Relaxed surfaces of Na4Tl4Al6Si6O24FBr (P2)

Miller indices refer to the conventional cell with roughly a = 9.1 Å, b = 9.1 Å, c = 9.1 Å, beta = 90.2°. A slab's termination, or an adsorbate's site, needn't be the most stable one. Unless it was free, the lattice is the bulk crystal's, which may come from another functional.

A (110) slab (12 Al, 2 Br, 2 F, 8 Na, 48 O, 12 Si and 8 Tl atoms), relaxed in r2SCAN with the first 46 atoms held:
92
Lattice="8.9914 0 0 -0.0071 12.8119 0 0 0 29.5222" pbc="T T F"
O 3.215 2.396 11.848
O 7.739 3.736 11.806
O 7.656 8.962 11.813
O 8.531 6.221 11.883
O 2.963 10.152 11.914
O 4.053 12.716 11.917
Tl 1.305 12.605 11.954
Si 4.489 1.446 12.187
Si 0.007 4.688 12.153
Al 8.981 7.883 12.157
Al 4.456 11.031 12.203
Br 4.485 7.114 12.916
O 4.917 1.697 13.732
O 0.43 4.4 13.695
Tl 7.665 1.658 13.843
Tl 3.15 4.311 13.799
O 0.439 8.136 13.822
Na 2.599 8.882 13.815
O 4.994 10.809 13.844
Na 7.46 10.36 13.892
F 8.977 12.01 14.407
Al 4.514 1.389 15.413
Al 8.981 4.634 15.364
Si 8.963 7.845 15.352
Si 4.481 11.036 15.368
O 8.54 6.3 15.62
O 7.659 8.769 15.644
O 3.969 12.557 15.615
Tl 5.82 6.195 15.707
O 3.221 10.055 15.67
O 7.62 3.625 15.769
O 3.255 2.48 15.889
Na 1.503 12.503 16.063
O 6.007 1.667 16.296
O 1.231 8.18 16.308
O 5.742 10.722 16.345
O 1.35 4.217 16.367
Si 2.227 3.005 17.018
Si 6.743 2.96 16.972
Al 2.248 9.419 16.974
Al 6.715 9.409 16.964
O 1.314 1.752 17.488
O 5.715 4.081 17.511
Na 6.364 12.561 17.542
O 5.755 8.121 17.647
O 1.304 10.731 17.632
Na 2.583 2.845 7.228
Tl 6.193 6.83 7.179
O 0.509 2.281 7.456
O 5.004 4.774 7.539
Na 7.655 3.785 7.642
F 8.202 5.812 8.453
O 8.798 12.751 8.705
Si 0.081 1.566 8.812
Si 4.483 4.644 9.058
O 3.198 3.641 9.21
Al 8.877 11.178 9.247
O 7.692 2.273 9.318
O 7.602 10.084 9.371
O 3.934 6.092 9.629
Na 1.378 6.186 9.664
O 3.347 8.807 9.683
O 1.371 10.617 9.857
O 1.216 1.724 10.003
O 5.72 4.209 10.006
O 6.043 8.022 9.978
Na 7.024 5.991 10.315
Al 4.395 7.598 10.287
Al 2.226 3.028 10.544
Al 6.75 2.932 10.597
Si 6.728 9.407 10.565
Si 2.236 9.477 10.623
O 1.319 8.229 11.112
O 5.645 10.435 11.116
O 1.304 4.387 11.207
O 5.824 1.719 11.357
O 7.628 2.423 18.217
O 3.13 8.505 18.166
O 7.722 10.115 18.187
Al 8.9 1.319 18.292
O 2.987 3.644 18.308
Al 4.347 4.64 18.324
Tl 1.34 6.621 18.455
O 8.573 12.514 18.494
O 4.221 6.255 18.713
Si 4.552 7.906 18.742
Si 0.066 10.908 18.683
Br 4.483 12.341 19.612
O 4.885 8.444 20.181
O 0.463 10.552 20.168
Tl 6.492 10.094 20.868
Tl 2.652 10.212 21.053

A (11-1) slab (12 Al, 2 Br, 2 F, 8 Na, 48 O, 12 Si and 8 Tl atoms), relaxed in r2SCAN with the first 35 atoms held:
92
Lattice="12.7175 0 0 -6.352 11.1187 0 0 0 25.2008" pbc="T T F"
Tl -4.454 9.885 11.041
Tl 4.481 9.883 11.038
Na 0.007 2.948 11.369
O 6.441 5.711 11.414
Al 4.762 0.831 11.545
Si 7.97 0.839 11.522
Si 3.189 3.607 11.54
Al 9.548 3.617 11.533
Si 7.944 6.34 11.537
O 8.266 2.436 11.572
O 4.416 2.542 11.605
Al 4.804 6.33 11.561
O 6.432 0.623 11.97
O 3.707 5.063 12.038
O 8.975 5.189 12.022
Na 6.372 3.541 12.218
O 1.963 3.179 12.518
O 2.551 11.091 12.531
O 10.83 3.174 12.628
O 8.048 7.574 12.572
O 4.697 7.649 12.679
O -2.565 11.023 12.658
F 0.013 6.55 13.366
Tl 0.02 9.381 13.672
Na -2.138 5.882 13.828
Na 2.165 5.886 13.835
Al 1.616 2.646 14.145
Si 11.126 2.67 14.145
Al 3.196 10.992 14.147
O -0.053 2.175 14.193
Si 4.8 8.195 14.195
Al 7.94 8.168 14.196
O 4.455 9.789 14.174
O -4.368 9.876 14.196
Si -3.163 10.962 14.167
O 4.432 7.558 7.487
Tl 6.349 6.435 7.563
F 6.699 3.401 8.187
Na 8.673 4.073 8.184
O -2.403 5.742 8.246
Na 5.957 1.448 8.349
O -0.069 10.258 8.252
O 2.332 6.196 8.426
Si 3.437 7.395 8.71
O 0.007 4.515 9.099
Al 1.682 4.83 9.125
O -2.302 8.749 9.055
O 2.57 8.747 9.068
Al 1.315 9.874 9.328
Si -1.504 5.001 9.398
Al -2.722 7.111 9.384
Si -1.155 9.818 9.406
Br 0.086 0.819 9.643
O 4.524 0.07 9.983
O 8.232 0.248 10.035
O 10.351 3.757 9.98
O 2.564 3.722 10.05
O 8.413 6.935 10.089
O 4.266 7.015 10.069
O -1.48 6.291 10.439
O 0 9.194 10.444
Tl 0.763 6.99 11.059
O 2.571 1.265 14.694
O 10.213 1.427 14.667
O 6.29 7.976 14.836
O -1.832 3.96 15.116
O 3.734 7.365 15.141
O -1.936 10.552 15.135
O 1.842 4.037 15.186
O -3.571 7.349 15.187
O 1.939 10.442 15.253
Tl 6.379 11.017 15.701
Br 6.293 3.235 16.005
Na 6.775 6.084 16.421
Al 2.76 7.42 16.518
Al -1.291 4.644 16.574
Al -1.609 10.059 16.722
Si 1.721 4.365 16.777
O -1.775 6.249 16.814
Si -3.139 7.251 16.786
O 1.923 6.017 16.919
Si 1.646 10.281 16.854
O 0.045 9.965 17.084
Tl 3.899 1.733 17.249
Tl 9.149 2.441 17.283
O 0.169 4.135 17.26
O -2.417 8.674 17.273
O 2.272 8.807 17.316
O 2.781 3.548 17.642
O 8.546 0.366 17.719
O 8.405 6.729 17.669
Na -0.135 7.618 17.794

A (011) slab (12 Al, 2 Br, 2 F, 8 Na, 48 O, 12 Si and 8 Tl atoms), relaxed in r2SCAN with the first 33 atoms held:
92
Lattice="9.0009 0 0 0.0071 12.8052 0 0 0 27.6077" pbc="T T F"
O 7.663 9.147 11.719
O 3.148 10.321 11.747
Tl 1.321 0.213 11.938
O 4.074 0.209 11.874
O 7.753 3.94 11.87
O 8.524 6.48 11.885
O 3.075 2.599 11.964
Si 8.997 4.947 12.143
Al 4.5 11.346 12.14
Si 4.463 1.764 12.176
Al 0.005 8.138 12.153
Br 4.497 5.708 12.894
O 5.008 1.993 13.684
O 0.47 4.71 13.68
Na 2.613 3.939 13.796
O 0.424 8.458 13.818
Tl 3.158 8.508 13.779
O 4.92 11.104 13.812
Tl 7.673 11.167 13.815
Na 7.47 2.461 13.873
F 8.994 0.816 14.384
Al 4.493 1.781 15.336
Al 8.989 5.001 15.334
Si 8.997 8.215 15.366
Si 4.531 11.427 15.363
O 3.979 0.133 15.57
O 8.57 6.67 15.631
O 3.131 2.803 15.71
O 7.598 4.003 15.674
Tl 5.836 6.632 15.681
O 7.722 9.162 15.698
O 3.358 10.407 15.8
Na 1.517 0.328 16.035
Tl 8.354 4.36 6.741
O 0.468 2.455 7.434
O 5.114 4.096 7.463
Tl 5.604 1.861 7.551
F 0.137 6.34 8.239
Na 7.994 8.045 8.367
O 4.231 6.375 8.717
O 8.735 0.232 8.813
Si 0.049 1.866 8.84
Si 4.644 4.743 8.835
O 7.647 2.566 9.306
Al 4.487 7.927 9.262
O 7.712 10.271 9.292
Al 8.942 11.463 9.267
O 3.286 4.091 9.444
O 3.228 9.016 9.397
Na 1.841 6.063 9.48
O 6.04 8.399 9.798
O 1.414 10.856 9.823
O 5.873 4.718 9.912
O 1.187 2.026 10.025
Si 2.28 9.684 10.537
Si 6.762 9.72 10.516
Al 2.245 3.31 10.581
Al 6.745 3.343 10.563
O 1.36 8.494 11.121
O 5.788 10.831 11.082
O 5.629 2.182 11.17
O 1.262 4.634 11.194
Na 6.464 6.389 11.183
O 1.273 8.543 16.299
O 5.875 11.209 16.263
O 5.849 2.154 16.385
O 1.327 4.579 16.354
Si 2.24 3.387 16.929
Si 6.726 3.403 16.908
Al 6.731 9.84 17.011
Al 2.208 9.882 16.965
O 1.137 11.213 17.343
O 1.367 2.13 17.493
O 5.839 4.616 17.534
O 5.592 8.64 17.559
Na 6.075 12.76 18.026
O 7.646 2.87 18.135
Al 8.884 1.75 18.173
O 3.108 3.986 18.157
Al 4.368 5.099 18.195
O 7.717 10.557 18.244
O 3.004 9.061 18.267
Tl 1.32 6.997 18.43
O 4.057 6.715 18.462
O 8.558 0.161 18.585
Si 0.076 11.353 18.587
Si 4.451 8.346 18.709
Br 3.837 0.194 19.832
O 0.796 11.049 19.982
O 4.724 8.729 20.189
Na 3.05 10.237 20.306
Tl 1.145 0.187 21.193

A (10-1) slab (12 Al, 2 Br, 2 F, 8 Na, 48 O, 12 Si and 8 Tl atoms), relaxed in r2SCAN with the first 32 atoms held:
92
Lattice="9.1175 0 0 0 12.7175 0 0 0 27.5362" pbc="T T F"
O 0.466 0.076 11.746
O 5.939 8.944 11.848
O 1.242 2.61 11.946
O 5.811 3.828 11.913
O 1.355 10.059 11.887
O 4.956 6.299 12.001
Tl 7.866 6.359 11.956
Si 0.02 1.579 12.207
Si 4.523 4.761 12.245
Al 4.543 7.968 12.231
Al 0.043 11.156 12.221
Br 3.333 0.007 13.827
O 8.719 1.682 13.762
Tl 5.947 1.898 13.83
Na 1.708 4.214 13.824
O 4.071 4.446 13.774
F 0.896 6.365 13.827
Na 1.708 8.517 13.831
Tl 5.947 10.833 13.825
O 4.071 8.285 13.881
O 8.719 11.049 13.892
Al 0.043 1.575 15.434
Al 4.543 4.762 15.424
Si 4.523 7.97 15.41
Si 0.02 11.152 15.448
O 4.956 6.432 15.654
Tl 7.866 6.372 15.699
O 5.811 8.903 15.742
O 1.242 10.121 15.709
O 1.355 2.671 15.768
O 5.939 3.787 15.807
O 0.466 12.655 15.909
Tl 5.565 9.191 6.559
Tl 6.11 3.793 6.859
O 4.017 10.533 7.438
O 4.023 2.238 7.577
Na 1.74 2.344 7.643
O 8.559 4.066 7.635
Na 1.907 11.032 7.708
Br 5.144 6.525 8.181
F 1.212 0.232 8.476
Si 4.527 1.717 8.985
Si 9.082 4.652 8.997
Al 4.535 11.112 8.964
O 4.829 0.11 9.14
O 0.402 6.283 9.071
Tl 7.66 0.179 9.181
O 5.959 2.473 9.362
O 1.377 3.931 9.407
Al 0.096 7.901 9.374
O 1.381 9.012 9.406
O 5.992 10.26 9.456
Na 2.867 6.169 9.718
O 7.771 8.408 10.064
O 3.217 10.758 10.132
O 3.408 2.018 10.163
O 7.98 4.508 10.23
Na 2.348 0.092 10.446
Al 6.858 3.219 10.631
Si 6.822 9.609 10.647
Al 2.298 3.224 10.687
Si 2.313 9.548 10.667
O 3.135 8.277 11.245
O 7.781 1.93 11.393
O 3.19 4.544 11.377
O 7.715 10.751 11.366
Na 2.588 0.03 16.329
O 3.308 8.319 16.432
O 7.87 10.79 16.437
O 7.812 2.007 16.505
O 3.259 4.345 16.533
Si 2.196 3.24 17.031
Si 6.896 3.265 17.012
Al 6.907 9.429 16.994
Al 2.161 9.457 17.034
O 0.7 6.44 17.177
Na 2.955 6.366 17.476
O 3.033 1.932 17.641
O 7.776 4.443 17.664
O 3.146 10.839 17.697
O 7.886 8.234 17.765
Al 4.618 1.641 18.098
Si 4.626 11.162 18.078
Tl 8.121 0.038 18.218
O 5.95 2.628 18.203
O 5.817 10.183 18.221
O 1.35 3.872 18.253
Al 0.136 5.111 18.295
Si 0.166 7.582 18.283
O 1.305 8.73 18.368
O 4.918 12.687 18.38
O 9.08 6.462 19.462

A (10-1) slab (12 Al, 2 Br, 2 F, 8 Na, 48 O, 12 Si and 8 Tl atoms), relaxed in r2SCAN with the first 32 atoms held:
92
Lattice="9.1175 0 0 0 12.7175 0 0 0 27.5362" pbc="T T F"
O 0.466 0.076 11.746
O 5.939 8.944 11.848
O 1.242 2.61 11.946
O 5.811 3.828 11.913
O 1.355 10.059 11.887
O 4.956 6.299 12.001
Tl 7.866 6.359 11.956
Si 0.02 1.579 12.207
Si 4.523 4.761 12.245
Al 4.543 7.968 12.231
Al 0.043 11.156 12.221
Br 3.333 0.007 13.827
O 8.719 1.682 13.762
Tl 5.947 1.898 13.83
Na 1.708 4.214 13.824
O 4.071 4.446 13.774
F 0.896 6.365 13.827
Na 1.708 8.517 13.831
Tl 5.947 10.833 13.825
O 4.071 8.285 13.881
O 8.719 11.049 13.892
Al 0.043 1.575 15.434
Al 4.543 4.762 15.424
Si 4.523 7.97 15.41
Si 0.02 11.152 15.448
O 4.956 6.432 15.654
Tl 7.866 6.372 15.699
O 5.811 8.903 15.742
O 1.242 10.121 15.709
O 1.355 2.671 15.768
O 5.939 3.787 15.807
O 0.466 12.655 15.909
Tl 5.582 9.204 6.572
Tl 6.11 3.792 6.878
O 4.019 10.536 7.438
O 4.035 2.233 7.568
O 8.554 4.072 7.629
Na 1.749 2.331 7.651
Na 1.906 11.02 7.723
Br 5.132 6.516 8.157
F 1.219 0.228 8.484
Si 4.531 1.715 8.984
Si 9.079 4.654 8.994
Al 4.534 11.114 8.965
O 4.832 0.11 9.144
O 0.402 6.283 9.068
Tl 7.672 0.171 9.193
O 5.957 2.477 9.362
O 1.371 3.927 9.402
Al 0.094 7.9 9.374
O 1.379 9.012 9.406
O 5.99 10.257 9.455
Na 2.873 6.18 9.73
O 3.401 2.021 10.148
O 7.765 8.405 10.057
O 3.214 10.759 10.128
O 7.976 4.509 10.224
Na 2.356 0.092 10.463
Al 6.858 3.219 10.634
Si 6.821 9.607 10.646
Al 2.294 3.226 10.685
Si 2.312 9.548 10.668
O 3.137 8.277 11.24
O 7.784 1.93 11.387
O 3.192 4.543 11.373
O 7.72 10.749 11.357
Na 2.589 0.029 16.333
O 3.306 8.318 16.429
O 7.869 10.789 16.433
O 7.811 2.006 16.501
O 3.257 4.348 16.529
Si 2.197 3.24 17.031
Si 6.893 3.261 17.012
Al 6.902 9.433 16.996
Al 2.163 9.459 17.036
O 0.694 6.438 17.175
Na 2.948 6.367 17.475
O 3.035 1.934 17.642
O 7.772 4.439 17.666
O 3.145 10.84 17.702
O 7.882 8.235 17.762
Al 4.609 1.635 18.134
Si 4.623 11.171 18.094
Tl 8.11 0.036 18.221
O 5.948 2.618 18.202
O 5.819 10.194 18.224
O 1.349 3.873 18.252
Al 0.132 5.11 18.294
Si 0.162 7.582 18.281
O 1.304 8.727 18.365
O 4.89 12.687 18.468
O 9.077 6.462 19.46
